Relaxed crystal structures

CaAu4Sn12 (Im-3), relaxed in r2SCAN:
{"group": "Im-3", "cell": {"a": 9.623}, "sites": [["Ca", "2a", 0, 0, 0], ["Au", "8c", 0.25, 0.25, 0.25], ["Sn", "24g", 0, 0.1537, 0.3485]]}

Ca3AuSn3 (C2/m), relaxed in r2SCAN:
{"group": "C2/m", "cell": {"a": 11.27, "b": 4.723, "c": 15.394, "beta": 109.48}, "sites": [["Ca", "4i", 0.0381, 0, 0.3838], ["Ca", "4i", 0.0965, 0, 0.9201], ["Ca", "4i", 0.2397, 0, 0.2341], ["Au", "4i", 0.2508, 0, 0.614], ["Sn", "4i", 0.3632, 0, 0.4611], ["Sn", "4i", 0.3829, 0, 0.9236], ["Sn", "4i", 0.4714, 0, 0.7664]]}

BaAuSn3 (I4mm), relaxed in r2SCAN:
{"group": "I4mm", "cell": {"a": 5.058, "c": 11.175}, "sites": [["Ba", "2a", 0, 0, 0], ["Au", "2a", 0, 0, 0.3547], ["Sn", "2a", 0, 0, 0.5992], ["Sn", "4b", 0, 0.5, 0.2479]]}

BaAuSn3 (I4mm), relaxed in LDA:
{"group": "I4mm", "cell": {"a": 4.968, "c": 10.909}, "sites": [["Ba", "2a", 0, 0, 0], ["Au", "2a", 0, 0, 0.3542], ["Sn", "2a", 0, 0, 0.5981], ["Sn", "4b", 0, 0.5, 0.2476]]}

BaAu4Sn12 (Im-3), relaxed in r2SCAN:
{"group": "Im-3", "cell": {"a": 9.666}, "sites": [["Ba", "2a", 0, 0, 0], ["Au", "8c", 0.25, 0.25, 0.25], ["Sn", "24g", 0, 0.1553, 0.3512]]}

NiAuSn2 (P-3m1), relaxed in r2SCAN:
{"group": "P-3m1", "cell": {"a": 4.126, "c": 5.298}, "sites": [["Ni", "1a", 0, 0, 0], ["Au", "1b", 0, 0, 0.5], ["Sn", "2d", "1/3", "2/3", 0.21]]}

NiAuSn2 (P-3m1), relaxed in LDA:
{"group": "P-3m1", "cell": {"a": 4.065, "c": 5.22}, "sites": [["Ni", "1a", 0, 0, 0], ["Au", "1b", 0, 0, 0.5], ["Sn", "2d", "1/3", "2/3", 0.212]]}

RbAuSn3 (I4mm), relaxed in r2SCAN:
{"group": "I4mm", "cell": {"a": 4.996, "c": 11.625}, "sites": [["Rb", "2a", 0, 0, 0], ["Au", "2a", 0, 0, 0.3653], ["Sn", "2a", 0, 0, 0.6029], ["Sn", "4b", 0, 0.5, 0.255]]}

SrAuSn3 (I4mm), relaxed in r2SCAN:
{"group": "I4mm", "cell": {"a": 4.994, "c": 11.14}, "sites": [["Sr", "2a", 0, 0, 0], ["Au", "2a", 0, 0, 0.3572], ["Sn", "2a", 0, 0, 0.598], ["Sn", "4b", 0, 0.5, 0.2477]]}

Ca3AuSn3 (Imm2), relaxed in r2SCAN:
{"group": "Imm2", "cell": {"a": 4.633, "b": 4.45, "c": 19.728}, "sites": [["Ca", "2b", 0, 0.5, 0], ["Ca", "2a", 0, 0, 0.1926], ["Ca", "2a", 0, 0, 0.828], ["Au", "2b", 0, 0.5, 0.437], ["Sn", "2b", 0, 0.5, 0.57], ["Sn", "2a", 0, 0, 0.359], ["Sn", "2a", 0, 0, 0.6616]]}
